Relaxed surfaces of AgAlHg6Te8 (P-42m)

Miller indices refer to the conventional cell with roughly a = 6.5 Å, c = 12.8 Å. A slab's termination, or an adsorbate's site, needn't be the most stable one. Unless it was free, the lattice is the bulk crystal's, which may come from another functional.

A (001) slab (1 Ag, 1 Al, 6 Hg and 8 Te atoms), relaxed in r2SCAN+rVV10 with the first 6 atoms held:
16
Lattice="6.4749 0 0 0 6.4749 0 0 0 27.2159" pbc="T T F"
Te 1.609 1.609 12.147
Te 4.866 4.866 12.147
Hg 3.237 0 13.795
Hg 0 3.237 13.795
Te 4.799 1.676 15.46
Te 1.676 4.799 15.46
Hg 3.237 0 8.616
Te 5.089 1.869 8.759
Te 1.386 4.606 8.759
Hg 0 0 10.454
Hg 3.237 3.237 10.489
Al 3.237 3.237 16.891
Ag 0 0 17.045
Te 1.986 1.51 18.476
Te 4.489 4.965 18.476
Hg 0 3.237 18.606

A (001) slab (1 Ag, 1 Al, 6 Hg and 8 Te atoms), relaxed in r2SCAN+rVV10 with the first 6 atoms held:
16
Lattice="6.4749 0 0 0 6.4749 0 0 0 25.5511" pbc="T T F"
Hg 3.237 0 11.756
Hg 0 3.237 11.756
Te 4.866 1.609 13.404
Te 1.609 4.866 13.404
Hg 0 0 15.054
Hg 3.237 3.237 15.054
Te 4.774 1.701 7.278
Te 1.701 4.774 7.278
Ag 0 0 8.567
Al 3.237 3.237 8.656
Te 1.648 1.648 10.139
Te 4.827 4.827 10.139
Te 1.619 1.619 16.741
Te 4.856 4.856 16.741
Hg 3.237 0 18.454
Hg 0 3.237 18.454

A (110) slab (3 Ag, 3 Al, 18 Hg and 24 Te atoms), relaxed in r2SCAN+rVV10 with the first 16 atoms held:
48
Lattice="9.1569 0 0 0 12.8159 0 0 0 25.9272" pbc="T T F"
Te 4.578 1.446 11.778
Te 0 8.057 11.846
Te 0 1.446 11.941
Hg 2.289 3.111 11.86
Hg 6.868 3.111 11.86
Te 4.578 8.057 11.873
Hg 2.289 9.705 11.86
Hg 6.868 9.705 11.86
Al 0 0 14.149
Ag 4.578 0 14.149
Te 2.303 4.758 14.149
Te 6.854 4.758 14.149
Hg 0 6.408 14.149
Hg 4.578 6.408 14.149
Te 2.208 11.37 14.149
Te 6.949 11.37 14.149
Te 0 1.411 6.849
Te 4.578 7.886 7.016
Te 0 8.06 7.072
Te 4.578 1.331 7.338
Hg 2.148 2.675 7.927
Hg 7.009 2.675 7.927
Hg 2.365 9.282 7.888
Hg 6.792 9.282 7.888
Ag 0 0.283 9.369
Hg 0 6.557 9.417
Hg 4.578 6.525 9.466
Te 2.271 4.845 9.631
Te 6.886 4.845 9.631
Te 2.308 11.442 9.621
Te 6.849 11.442 9.621
Al 4.578 12.801 9.566
Te 0 1.489 16.308
Te 4.578 8.171 16.345
Te 4.578 1.562 16.439
Te 0 8.098 16.438
Hg 2.231 3.238 16.551
Hg 6.926 3.238 16.551
Hg 2.241 9.834 16.559
Hg 6.916 9.834 16.559
Hg 4.578 6.015 18.067
Ag 0 12.273 18.137
Al 4.578 12.396 18.078
Hg 0 5.946 18.178
Te 2.316 4.654 18.954
Te 6.841 4.654 18.954
Te 2.44 11.278 18.962
Te 6.717 11.278 18.962

A (102) slab (3 Ag, 3 Al, 18 Hg and 24 Te atoms), relaxed in r2SCAN+rVV10 with the first 16 atoms held:
48
Lattice="6.4749 0 0 0 18.2194 0 0 0 26.0086" pbc="T T F"
Hg 3.237 2.206 11.825
Al 3.237 11.316 11.825
Te 1.676 13.443 11.755
Hg 3.237 15.805 11.759
Te 1.609 18.108 11.798
Te 1.609 4.524 11.852
Hg 3.237 6.827 11.892
Te 1.676 9.189 11.896
Te 4.799 11.223 13.951
Hg 0 13.504 14.036
Te 4.866 2.209 14.143
Ag 0 9.015 14.103
Te 4.866 15.821 14.062
Hg 0 18.125 14.103
Hg 0 4.526 14.169
Te 4.799 6.807 14.254
Te 1.551 4.533 6.949
Te 1.416 9.152 7.029
Te 1.644 13.818 6.961
Te 1.651 18.013 7.095
Hg 2.854 2.264 7.825
Hg 2.813 6.888 7.848
Hg 2.744 11.409 7.914
Al 2.831 15.868 7.919
Hg 0.225 4.596 9.406
Ag 0.263 13.534 9.363
Te 4.901 15.752 9.422
Hg 0.112 9.159 9.529
Hg 0.008 18.138 9.475
Te 4.974 2.277 9.569
Te 4.933 6.826 9.619
Te 4.841 11.445 9.719
Te 1.76 8.896 16.221
Te 1.735 0.033 16.311
Te 1.725 13.534 16.252
Te 1.7 4.561 16.415
Al 3.232 6.7 16.41
Hg 3.386 11.229 16.49
Hg 3.289 15.923 16.526
Hg 3.518 2.371 16.679
Hg 6.048 8.891 17.916
Ag 5.965 4.421 18.033
Hg 6.08 13.565 18.014
Hg 6.085 18.148 18.099
Te 4.551 6.689 18.63
Te 4.856 11.224 18.836
Te 4.773 15.816 18.879
Te 4.839 2.177 19.059

A (101) slab (4 Ag, 4 Al, 24 Hg and 32 Te atoms), relaxed in r2SCAN+rVV10 with the first 20 atoms held:
64
Lattice="12.9498 0 0 0 14.3587 0 0 0 25.9584" pbc="T T F"
Hg 0 1.316 11.492
Hg 6.475 1.316 11.492
Hg 3.237 8.663 11.577
Hg 9.712 8.663 11.577
Te 4.799 13.485 12.135
Te 11.274 13.485 12.135
Te 1.609 6.466 12.27
Te 8.084 6.466 12.27
Hg 3.237 4.26 12.979
Hg 9.712 4.26 12.979
Ag 0 11.439 12.979
Ag 6.475 11.439 12.979
Te 1.609 2.053 13.689
Te 8.084 2.053 13.689
Te 4.799 9.393 13.823
Te 11.274 9.393 13.823
Hg 3.237 14.215 14.382
Hg 9.712 14.215 14.382
Hg 0 7.203 14.466
Hg 6.475 7.203 14.466
Te 7.952 4.95 7.48
Te 4.325 12.533 7.748
Te 1.38 5.052 7.766
Te 10.856 12.21 7.887
Hg 3.243 6.814 8.43
Ag 12.767 13.893 8.443
Hg 9.12 3.067 8.999
Hg 6.28 11.387 9.072
Te 7.989 0.495 9.241
Te 11.053 7.917 9.197
Hg 3.049 3.514 9.264
Hg 12.394 10.311 9.294
Te 1.872 0.819 9.431
Te 5.156 8.299 9.469
Hg 6.996 6.064 9.712
Al 3.233 12.998 10.035
Al 9.695 13.066 10.069
Hg 12.717 5.941 10.174
Te 11.307 3.518 10.729
Te 1.682 10.95 10.813
Te 5.136 3.776 10.931
Te 8.21 10.996 10.888
Te 11.611 4.743 15.028
Te 1.736 11.882 15.07
Te 8.157 11.928 15.145
Te 4.832 5.001 15.229
Hg 6.242 2.578 15.785
Al 3.22 9.812 15.89
Al 9.707 9.879 15.923
Hg 0.521 2.455 16.247
Te 11.631 0.22 16.489
Te 8.346 7.7 16.528
Hg 9.524 5.005 16.694
Te 1.514 8.024 16.718
Hg 5.919 12.566 16.664
Te 4.579 0.602 16.761
Hg 12.755 11.491 16.887
Hg 2.645 5.452 16.959
Hg 9.718 1.705 17.528
Ag 6.292 8.984 17.516
Te 4.382 10.667 18.071
Te 7.854 3.468 18.192
Te 10.8 10.345 18.211
Te 1.477 3.569 18.479
